Relaxed structures: NiIn with Au on 4 of 12 Ni sites and Zn on 5 of 12 In sites

The cell and atoms relaxed within their starting symmetry. The learned potential PET-MAD chose the sites of any additives.

The crystal (Au4In7Ni8Zn5), relaxed in r2SCAN:
{"group": "Cm", "cell": {"a": 10.496, "b": 8.421, "c": 10.496, "beta": 117.14}, "sites": [["Au", "4b", 0, 0.2625, 0.2494], ["Au", "4b", 0.0001, 0.2293, 0.7503], ["In", "2a", 0.1065, 0.5, 0.6439], ["In", "2a", 0.3911, 0.5, 0.3517], ["In", "2a", 0.4002, 0, 0.8571], ["In", "4b", 0.2497, 0.2343, 0.4994], ["In", "4b", 0.2503, 0.2547, 0.0005], ["Ni", "4b", 0.0034, 0.2447, 0.004], ["Ni", "4b", 0.2459, 0.2443, 0.2466], ["Ni", "4b", 0.2511, 0.2496, 0.7511], ["Ni", "4b", 0.499, 0.25, 0.499], ["Zn", "2a", 0.1045, 0.5, 0.1453], ["Zn", "2a", 0.1068, 0, 0.6433], ["Zn", "2a", 0.1069, 0, 0.1429], ["Zn", "2a", 0.387, 0, 0.3498], ["Zn", "2a", 0.3979, 0.5, 0.8654]]}
